Relaxed surfaces of SbKLa2Te2 (P-3m1)

Miller indices refer to the conventional cell with roughly a = 4.6 Å, c = 12.1 Å. A slab's termination, or an adsorbate's site, needn't be the most stable one. Unless it was free, the lattice is the bulk crystal's, which may come from another functional.

A (0001) slab (2 K, 4 La, 2 Sb and 4 Te atoms), relaxed in r2SCAN+rVV10:
12
Lattice="4.6569 0 0 0 8.0659 0 0 0 27.5118" pbc="T T F"
K 0 0.01 8.183
Te 0 2.714 10.078
Te 2.328 6.691 10.068
La 2.328 1.371 11.847
La 0 5.348 11.868
Sb 0 8.056 13.745
Sb 2.328 4.042 13.767
La 2.328 6.751 15.644
La 0 2.662 15.665
Te 2.328 1.319 17.434
Te 0 5.408 17.444
K 2.328 4.023 19.329

A (0001) slab (1 K, 2 La, 1 Sb and 2 Te atoms), relaxed in r2SCAN+rVV10 with the first 2 atoms held:
6
Lattice="4.6569 0 0 -2.3284 4.033 0 0 0 25.2496" pbc="T T F"
La 2.328 1.344 11.86
Sb 0 0 13.756
K 0 0 7.993
Te 0 2.689 9.919
La 0 2.689 15.792
Te 2.328 1.344 17.376

A (01-12) slab (5 K, 10 La, 5 Sb and 10 Te atoms), relaxed in r2SCAN+rVV10:
30
Lattice="4.6569 0 0 0 14.3527 0 0 0 29.3022" pbc="T T F"
Te 2.328 7.599 7.708
K 0 4.918 7.84
Sb 2.328 12.051 8.047
Te 2.328 2.167 8.092
La 0 9.706 8.089
La 0 14.286 8.209
K 2.328 7.13 11.216
Te 0 9.757 11.234
La 2.328 2.309 11.335
La 2.328 11.99 11.331
Te 0 4.518 11.412
Sb 0 14.328 11.381
La 0 4.587 14.641
Te 2.328 12.075 14.552
Sb 2.328 2.266 14.651
K 0 9.443 14.651
La 0 14.298 14.661
Te 2.328 6.81 14.75
Te 0 0.015 17.89
Sb 0 4.558 17.921
La 2.328 2.224 17.967
La 2.328 6.895 17.971
Te 0 9.128 18.068
K 2.328 11.756 18.086
La 0 4.6 21.093
Te 2.328 2.366 21.21
La 0 9.179 21.213
Sb 2.328 6.834 21.255
K 0 13.968 21.463
Te 2.328 11.286 21.594

A (01-13) slab (10 K, 20 La, 10 Sb and 20 Te atoms), relaxed in r2SCAN+rVV10:
60
Lattice="9.3137 0 0 -2.3284 16.9506 0 0 0 29.763" pbc="T T F"
K 0.001 3.728 7.828
Te 2.335 1.404 8.502
Te 6.98 1.406 8.502
La 2.33 16.241 9.053
La 6.985 16.228 9.069
Sb 0.005 14.015 9.348
Sb 4.652 14.013 9.347
Te -0.001 9.598 9.811
Te 4.658 9.625 9.83
La 2.325 11.762 9.858
La 6.99 11.763 9.852
K 2.367 7.107 10.563
K 6.947 7.107 10.564
Te 0 4.497 11.204
Te 4.657 4.471 11.247
La 2.345 2.279 11.611
La 6.97 2.28 11.611
Sb 2.329 16.945 12.149
Sb 0 0.002 12.151
La -0.002 14.643 12.571
La 4.659 14.641 12.57
Te 2.327 12.438 12.933
Te 6.987 12.435 12.928
K 0.001 9.856 13.354
K 4.656 9.862 13.366
Te 2.324 7.337 14.06
Te 6.99 7.338 14.061
La 0 5.143 14.399
La 4.657 5.14 14.396
Sb 2.328 2.879 14.881
Sb 6.985 2.879 14.881
La 0 0.618 15.367
La 4.657 0.614 15.364
Te 0.004 15.371 15.703
Te 4.652 15.37 15.702
K 6.986 12.846 16.397
K 2.327 12.851 16.409
Te 0.001 10.27 16.83
Te 4.655 10.273 16.835
La 2.33 8.065 17.192
La 6.983 8.067 17.193
Sb -0.001 5.763 17.614
Sb 4.657 5.755 17.612
La 2.312 3.478 18.152
La 7.001 3.478 18.152
Te 0 1.286 18.516
Te 4.656 1.26 18.559
K -0.039 15.601 19.2
K 4.695 15.601 19.199
La 0.004 10.946 19.905
La 4.652 10.945 19.91
Te 6.984 13.082 19.933
Te 2.329 13.11 19.952
Sb 2.323 8.692 20.415
Sb 6.99 8.694 20.416
La -0.001 6.467 20.71
La 4.657 6.48 20.694
Te 2.322 4.353 21.261
Te 6.99 4.351 21.261
K 4.656 2.029 21.935

A (01-11) slab (8 K, 16 La, 8 Sb and 16 Te atoms), relaxed in r2SCAN+rVV10:
48
Lattice="9.3137 0 0 -2.3284 12.5381 0 0 0 30.9145" pbc="T T F"
K 0 6.002 7.746
Te 6.993 8.39 8.249
Te 2.321 8.389 8.252
La -0.001 10.25 9.218
La 4.658 10.218 9.199
Sb 2.335 12.498 9.817
Sb 6.98 12.511 9.816
La 2.343 2.029 10.55
La 6.972 2.026 10.562
Te 0 4.257 10.904
Te 4.657 4.208 10.994
K 2.373 6.855 11.433
K 6.941 6.855 11.433
Te 0.001 9.407 12.261
Te 4.657 9.422 12.255
La 6.988 11.537 12.946
La 2.326 11.533 12.951
Sb 2.324 1.26 13.615
Sb 6.99 1.253 13.634
La -0.001 3.542 14.135
La 4.657 3.533 14.149
Te 2.324 5.645 14.817
Te 6.989 5.646 14.817
K -0.001 8.215 15.46
K 4.658 8.214 15.454
Te 2.332 10.785 16.097
Te 6.981 10.784 16.098
La 6.986 0.349 16.78
La 2.328 0.358 16.765
Sb -0.005 2.639 17.28
Sb 4.662 2.632 17.299
La 2.331 4.897 17.964
La 6.983 4.893 17.968
Te 0 7.008 18.66
Te 4.656 7.022 18.654
K 2.284 9.574 19.482
K 7.029 9.574 19.482
Te -0.001 12.222 19.92
Te 4.657 12.173 20.01
La 0.013 1.865 20.352
La 4.643 1.863 20.365
Sb 2.322 3.932 21.098
Sb 6.991 3.919 21.098
La -0.001 6.211 21.716
La 4.658 6.18 21.697
Te 2.336 8.041 22.663
Te 6.978 8.04 22.666
K 4.657 10.427 23.169
